Relaxed structures: P63/mmc Sr(10-11) on P4/mbm Nb3Si2(100)

4 cells of Sr(10-11) on 6 of Nb3Si2(100), with [01-1-1] along [001]; the film is strained by +3.3% and −0.3% in the plane and −1.3% along its normal. The learned potential PET-MAD placed the film on the substrate, for up to three pairs of terminations. DFT then relaxed up to 6 Å on each side of the interface, with the rest of the substrate held and the rest of the film rigid, and the same atoms of each slab alone.

The interface (Nb72Si48Sr32), relaxed in r2SCAN+rVV10:
152
Lattice="10.4923 0 0 0 13.4395 0 0 0 38.4" pbc="T T F"
Si 0.002 2.486 7.041
Si 3.499 2.486 7.041
Si 6.997 2.486 7.041
Si 0.002 9.206 7.041
Si 3.499 9.206 7.041
Si 6.997 9.206 7.041
Nb 1.75 4.305 7.595
Nb 5.248 4.305 7.595
Nb 8.745 4.305 7.595
Nb 1.75 11.025 7.595
Nb 5.248 11.025 7.595
Nb 8.745 11.025 7.595
Nb 1.749 1.18 8.488
Nb 5.246 1.18 8.488
Nb 8.743 1.18 8.488
Nb 1.749 7.9 8.488
Nb 5.246 7.9 8.488
Nb 8.743 7.9 8.488
Si 0.002 5.9 8.609
Si 3.499 5.9 8.609
Si 6.997 5.9 8.609
Si 0.002 12.62 8.609
Si 3.499 12.62 8.609
Si 6.997 12.62 8.609
Nb 0.002 3.363 9.599
Nb 3.499 3.363 9.599
Nb 6.996 3.363 9.599
Nb 0.002 10.083 9.599
Nb 3.499 10.083 9.599
Nb 6.996 10.083 9.599
Si 3.496 0.83 10.412
Si 6.994 0.83 10.412
Si 10.491 0.83 10.412
Si 3.496 7.55 10.412
Si 6.994 7.55 10.412
Si 10.491 7.55 10.412
Nb 1.749 5.587 10.766
Nb 5.246 5.587 10.766
Nb 8.743 5.587 10.766
Nb 1.749 12.307 10.766
Nb 5.246 12.307 10.766
Nb 8.743 12.307 10.766
Nb 1.748 2.194 11.796
Nb 5.246 2.194 11.796
Nb 8.743 2.194 11.796
Nb 1.748 8.914 11.796
Nb 5.246 8.914 11.796
Nb 8.743 8.914 11.796
Si 0 4.215 12.076
Si 3.497 4.215 12.076
Si 6.995 4.215 12.076
Si 0 10.934 12.076
Si 3.497 10.934 12.076
Si 6.995 10.934 12.076
Nb 0 0 12.931
Nb 3.497 0 12.931
Nb 6.995 0 12.931
Nb 0 6.72 12.931
Nb 3.497 6.72 12.931
Nb 6.995 6.72 12.931
Si 0 2.505 13.786
Si 3.497 2.505 13.786
Si 6.995 2.505 13.786
Si 0 9.225 13.786
Si 3.497 9.225 13.786
Si 6.995 9.225 13.786
Nb 1.749 4.514 14.084
Nb 5.246 4.514 14.084
Nb 8.744 4.514 14.084
Nb 1.749 11.233 14.084
Nb 5.246 11.233 14.084
Nb 8.744 11.233 14.084
Nb 1.741 1.125 15.097
Nb 5.254 1.132 15.09
Nb 8.739 1.137 15.116
Nb 8.744 7.848 15.102
Nb 1.75 7.853 15.107
Nb 5.245 7.853 15.114
Si 3.506 5.88 15.449
Si 10.488 5.858 15.425
Si 3.483 12.573 15.409
Si 7.017 12.591 15.44
Si 6.99 5.857 15.453
Si 10.486 12.588 15.459
Nb 3.528 3.388 16.303
Nb 10.457 3.355 16.309
Nb 3.502 10.068 16.331
Nb 7.01 10.079 16.318
Nb 10.485 10.112 16.347
Nb 6.992 3.355 16.359
Si 3.533 0.826 17.076
Si 10.456 0.839 17.15
Si 10.491 7.564 17.114
Si 6.991 0.831 17.196
Si 3.484 7.548 17.191
Si 7.003 7.563 17.153
Nb 5.245 12.266 17.344
Nb 1.729 5.565 17.408
Nb 5.253 5.599 17.419
Nb 8.748 5.563 17.441
Nb 1.776 12.304 17.449
Nb 8.734 12.295 17.434
Nb 1.795 2.269 18.192
Nb 1.707 9.001 18.343
Nb 5.241 8.98 18.291
Nb 8.791 9.014 18.339
Nb 5.192 2.292 18.355
Nb 8.732 2.262 18.37
Si 0.014 4.14 18.935
Si 7.014 10.915 18.919
Si 3.511 4.29 18.955
Si 6.954 4.257 18.982
Si 3.579 10.938 18.968
Si 0.033 11.028 19.075
Nb 3.403 0.097 19.596
Nb 0.588 0.243 19.61
Nb 0.026 6.654 19.587
Nb 7.602 6.843 19.607
Nb 6.212 13.311 19.561
Nb 2.796 6.809 19.669
Sr 5.156 5.594 21.32
Sr 5.64 9.632 21.339
Sr 8.667 12.348 21.322
Sr 1.852 3.291 21.365
Sr 8.725 4.211 21.48
Sr 2.127 11.34 21.623
Sr 9.988 8.652 21.789
Sr 5.426 1.723 22.018
Sr 3.13 8.256 24.358
Sr 8.621 1.641 24.649
Sr 0.629 5.198 24.6
Sr 5.797 11.822 24.563
Sr 7.405 7.486 24.747
Sr 2.204 0.828 24.755
Sr 4.851 4.173 25.171
Sr 10.061 10.913 25.158
Sr 5.558 1 27.764
Sr 8.181 4.36 27.764
Sr 0.312 7.72 27.764
Sr 2.935 11.079 27.764
Sr 9.918 0.306 28.246
Sr 2.049 3.666 28.246
Sr 4.671 7.026 28.246
Sr 7.295 10.386 28.246
Sr 2.751 0.466 30.982
Sr 5.374 3.826 30.982
Sr 7.997 7.186 30.982
Sr 0.128 10.546 30.982
Sr 9.74 3.144 31.396
Sr 1.87 6.504 31.396
Sr 4.493 9.864 31.396
Sr 7.117 13.223 31.396

The strained slab of P63/mmc Sr(10-11) alone (Sr32), relaxed in r2SCAN+rVV10:
32
Lattice="10.4923 0 0 0 13.4395 0 0 0 24" pbc="T T F"
Sr 0.855 2.13 6.975
Sr 3.472 5.502 6.967
Sr 6.102 8.843 6.981
Sr 8.723 12.211 6.972
Sr 5.202 1.441 7.414
Sr 7.824 4.798 7.408
Sr 10.449 8.168 7.414
Sr 2.587 11.527 7.405
Sr 8.534 1.601 10.136
Sr 0.666 4.961 10.137
Sr 3.287 8.322 10.137
Sr 5.91 11.679 10.139
Sr 2.4 0.892 10.623
Sr 5.013 4.258 10.618
Sr 7.648 7.611 10.619
Sr 10.268 10.977 10.62
Sr 5.738 1.044 13.401
Sr 8.361 4.404 13.401
Sr 0.492 7.764 13.401
Sr 3.115 11.124 13.401
Sr 10.098 0.35 13.883
Sr 2.229 3.71 13.883
Sr 4.852 7.07 13.883
Sr 7.475 10.43 13.883
Sr 2.931 0.511 16.619
Sr 5.554 3.87 16.619
Sr 8.178 7.23 16.619
Sr 0.308 10.59 16.619
Sr 9.92 3.188 17.033
Sr 2.051 6.548 17.033
Sr 4.674 9.908 17.033
Sr 7.297 13.268 17.033

The interface (Nb72Si48Sr32), relaxed in r2SCAN+rVV10:
152
Lattice="10.4923 0 0 0 13.4395 0 0 0 38.4" pbc="T T F"
Nb -0.001 6.678 6.897
Nb 3.497 6.678 6.897
Nb 6.994 6.678 6.897
Nb -0.001 13.398 6.897
Nb 3.497 13.398 6.897
Nb 6.994 13.398 6.897
Si 0.001 2.564 7.333
Si 3.498 2.564 7.333
Si 6.996 2.564 7.333
Si 0.001 9.284 7.333
Si 3.498 9.284 7.333
Si 6.996 9.284 7.333
Nb 1.75 4.481 7.989
Nb 5.248 4.481 7.989
Nb 8.745 4.481 7.989
Nb 1.75 11.201 7.989
Nb 5.248 11.201 7.989
Nb 8.745 11.201 7.989
Nb 1.75 1.118 8.769
Nb 5.247 1.118 8.769
Nb 8.744 1.118 8.769
Nb 1.75 7.837 8.769
Nb 5.247 7.837 8.769
Nb 8.744 7.837 8.769
Si 0.001 5.838 9.249
Si 3.499 5.838 9.249
Si 6.996 5.838 9.249
Si 0.001 12.557 9.249
Si 3.499 12.557 9.249
Si 6.996 12.557 9.249
Nb 3.496 3.339 9.994
Nb 6.993 3.339 9.994
Nb 10.491 3.339 9.994
Nb 3.496 10.059 9.994
Nb 6.993 10.059 9.994
Nb 10.491 10.059 9.994
Si 0 0.865 10.858
Si 3.498 0.865 10.858
Si 6.995 0.865 10.858
Si 0 7.585 10.858
Si 3.498 7.585 10.858
Si 6.995 7.585 10.858
Nb 1.749 5.6 11.212
Nb 5.247 5.6 11.212
Nb 8.744 5.6 11.212
Nb 1.749 12.319 11.212
Nb 5.247 12.319 11.212
Nb 8.744 12.319 11.212
Nb 1.749 2.206 12.211
Nb 5.246 2.206 12.211
Nb 8.744 2.206 12.211
Nb 1.749 8.926 12.211
Nb 5.246 8.926 12.211
Nb 8.744 8.926 12.211
Si 0 4.215 12.51
Si 3.497 4.215 12.51
Si 6.995 4.215 12.51
Si 0 10.934 12.51
Si 3.497 10.934 12.51
Si 6.995 10.934 12.51
Nb 0 0 13.365
Nb 3.497 0 13.365
Nb 6.995 0 13.365
Nb 0 6.72 13.365
Nb 3.497 6.72 13.365
Nb 6.995 6.72 13.365
Si 3.499 2.513 14.226
Si 6.994 2.515 14.234
Si 10.49 2.513 14.224
Si 3.5 9.233 14.224
Si 6.995 9.236 14.235
Si 10.49 9.234 14.226
Nb 1.749 4.536 14.501
Nb 5.254 4.525 14.505
Nb 8.736 4.526 14.506
Nb 5.255 11.246 14.506
Nb 8.736 11.245 14.506
Nb 1.748 11.255 14.502
Nb 1.747 1.125 15.531
Nb 5.251 1.133 15.548
Nb 8.737 1.135 15.547
Nb 1.749 7.846 15.529
Nb 5.253 7.853 15.545
Nb 8.738 7.852 15.547
Si 3.522 5.897 15.867
Si 6.994 5.888 15.904
Si 10.47 5.9 15.87
Si 3.519 12.619 15.87
Si 6.996 12.611 15.908
Si 10.467 12.616 15.87
Nb 3.498 3.353 16.732
Nb 10.49 3.356 16.727
Nb 3.502 10.074 16.728
Nb 10.486 10.072 16.734
Nb 6.991 3.367 16.765
Nb 6.996 10.093 16.766
Si 0.037 0.759 17.733
Si 3.456 0.759 17.744
Si 6.99 0.797 17.727
Nb 1.753 5.518 17.689
Si 0.033 7.478 17.746
Si 3.468 7.479 17.73
Si 7 7.518 17.715
Nb 1.745 12.225 17.691
Nb 5.241 5.538 17.808
Nb 8.749 5.539 17.807
Nb 5.234 12.262 17.808
Nb 8.754 12.261 17.815
Nb 1.742 2.413 18.686
Nb 5.186 2.376 18.667
Nb 8.795 2.37 18.657
Nb 1.757 9.123 18.681
Nb 5.204 9.091 18.653
Nb 8.798 9.096 18.667
Si 0.048 4.295 19.282
Si 3.441 4.298 19.293
Si 0.048 10.994 19.311
Si 3.457 10.996 19.293
Si 6.991 4.139 19.421
Si 6.996 10.888 19.425
Sr 6.919 0.249 20.9
Sr 7.052 6.915 20.852
Sr 1.806 13.233 20.915
Sr 1.666 6.557 20.968
Sr 9.206 3.57 21.808
Sr 4.886 10.288 21.811
Sr 4.719 3.616 21.899
Sr 9.09 10.375 21.892
Sr 9.895 0.156 24.607
Sr 4.726 6.887 24.622
Sr 1.935 10.112 24.66
Sr 3.962 0.515 24.872
Sr 9.149 7.24 24.866
Sr 7.221 3.413 25.05
Sr 1.427 4.025 25.055
Sr 6.636 10.751 25.347
Sr 7.225 0.506 27.941
Sr 4.602 3.866 27.941
Sr 1.979 7.226 27.941
Sr 9.848 10.586 27.941
Sr 1.092 1.201 28.423
Sr 8.961 4.56 28.423
Sr 6.338 7.92 28.423
Sr 3.715 11.28 28.423
Sr 4.418 1.04 31.159
Sr 1.795 4.4 31.159
Sr 9.664 7.76 31.159
Sr 7.041 11.12 31.159
Sr 8.783 1.723 31.573
Sr 6.16 5.082 31.573
Sr 3.537 8.442 31.573
Sr 0.914 11.802 31.573

The interface (Nb72Si48Sr32), relaxed in r2SCAN+rVV10:
152
Lattice="10.4923 0 0 0 13.4395 0 0 0 38.4" pbc="T T F"
Nb 1.748 1.27 7.15
Nb 5.245 1.27 7.15
Nb 8.743 1.27 7.15
Nb 1.748 7.99 7.15
Nb 5.245 7.99 7.15
Nb 8.743 7.99 7.15
Si 3.496 5.93 7.19
Si 6.993 5.93 7.19
Si 10.491 5.93 7.19
Si 3.496 12.65 7.19
Si 6.993 12.65 7.19
Si 10.491 12.65 7.19
Nb 3.496 3.372 8.051
Nb 6.993 3.372 8.051
Nb 10.491 3.372 8.051
Nb 3.496 10.092 8.051
Nb 6.993 10.092 8.051
Nb 10.491 10.092 8.051
Si 3.496 0.862 8.953
Si 6.994 0.862 8.953
Si 10.491 0.862 8.953
Si 3.496 7.582 8.953
Si 6.994 7.582 8.953
Si 10.491 7.582 8.953
Nb 1.749 5.603 9.281
Nb 5.246 5.603 9.281
Nb 8.743 5.603 9.281
Nb 1.749 12.323 9.281
Nb 5.246 12.323 9.281
Nb 8.743 12.323 9.281
Nb 1.748 2.197 10.298
Nb 5.246 2.197 10.298
Nb 8.743 2.197 10.298
Nb 1.748 8.917 10.298
Nb 5.246 8.917 10.298
Nb 8.743 8.917 10.298
Si 3.496 4.182 10.555
Si 6.994 4.182 10.555
Si 10.491 4.182 10.555
Si 3.496 10.902 10.555
Si 6.994 10.902 10.555
Si 10.491 10.902 10.555
Nb 3.495 6.71 11.431
Nb 6.993 6.71 11.431
Nb 10.49 6.71 11.431
Nb 3.495 13.43 11.431
Nb 6.993 13.43 11.431
Nb 10.49 13.43 11.431
Si 0 2.505 12.272
Si 3.497 2.505 12.272
Si 6.995 2.505 12.272
Si 0 9.225 12.272
Si 3.497 9.225 12.272
Si 6.995 9.225 12.272
Nb 1.749 4.514 12.571
Nb 5.246 4.514 12.571
Nb 8.744 4.514 12.571
Nb 1.749 11.233 12.571
Nb 5.246 11.233 12.571
Nb 8.744 11.233 12.571
Nb 1.749 1.154 13.623
Nb 5.246 1.154 13.623
Nb 8.744 1.154 13.623
Nb 1.749 7.874 13.623
Nb 5.246 7.874 13.623
Nb 8.744 7.874 13.623
Si 0 5.865 13.922
Si 3.497 5.865 13.922
Si 6.995 5.865 13.922
Si 0 12.584 13.922
Si 3.497 12.584 13.922
Si 6.995 12.584 13.922
Nb 3.506 3.344 14.787
Nb 10.491 3.348 14.78
Nb 6.995 3.351 14.799
Nb 0.003 10.066 14.776
Nb 3.499 10.072 14.8
Nb 6.986 10.066 14.786
Si 0.001 0.834 15.643
Si 0.001 7.553 15.647
Si 3.504 0.833 15.672
Si 6.993 0.83 15.652
Si 3.501 7.55 15.651
Si 6.989 7.553 15.667
Nb 1.757 5.561 15.905
Nb 5.25 5.564 15.918
Nb 8.741 5.565 15.921
Nb 1.756 12.286 15.919
Nb 5.242 12.286 15.919
Nb 8.736 12.279 15.904
Nb 8.742 2.229 16.935
Nb 1.757 8.951 16.937
Nb 8.743 8.951 16.948
Nb 1.748 2.228 16.955
Nb 5.266 2.229 16.97
Nb 5.229 8.947 16.967
Si 0.013 4.205 17.247
Si 10.487 10.922 17.234
Si 3.509 4.202 17.258
Si 6.997 4.215 17.307
Si 3.503 10.94 17.312
Si 6.978 10.926 17.258
Nb -0.001 0.001 18.157
Nb 0.008 6.722 18.168
Nb 3.491 6.707 18.174
Nb 7.005 6.709 18.215
Nb 3.494 13.43 18.229
Nb 6.995 13.426 18.179
Si 3.531 2.552 19.025
Si 10.413 2.559 19.034
Si 0.064 9.279 19.025
Si 6.967 9.272 19.021
Nb 8.744 11.327 19.034
Nb 1.674 11.416 19.047
Si 7.069 2.573 19.123
Nb 1.761 4.623 19.054
Nb 5.213 4.645 19.101
Nb 8.813 4.702 19.055
Si 3.449 9.3 19.115
Nb 5.288 11.376 19.121
Sr 8.829 0.505 20.977
Sr 1.684 7.395 21.005
Sr 5.266 7.617 21.059
Sr 5.259 1.021 21.152
Sr 1.702 1.496 21.176
Sr 8.773 8.218 21.187
Sr 2.966 11.058 21.947
Sr 7.625 4.284 21.976
Sr 6.301 11.179 24.097
Sr 0.76 4.578 24.18
Sr 8.713 1.245 24.714
Sr 3.496 7.927 24.713
Sr 10.415 10.451 24.716
Sr 4.949 3.779 24.826
Sr 2.567 0.363 25.074
Sr 7.725 7.098 25.08
Sr 5.847 0.538 27.705
Sr 8.47 3.898 27.705
Sr 0.601 7.258 27.705
Sr 3.224 10.618 27.705
Sr 2.337 3.204 28.186
Sr 4.96 6.564 28.186
Sr 7.583 9.924 28.186
Sr 10.207 13.284 28.186
Sr 3.04 0.005 30.923
Sr 5.663 3.364 30.923
Sr 8.286 6.724 30.923
Sr 0.416 10.084 30.923
Sr 10.028 2.682 31.337
Sr 2.159 6.042 31.337
Sr 4.782 9.402 31.337
Sr 7.405 12.762 31.337
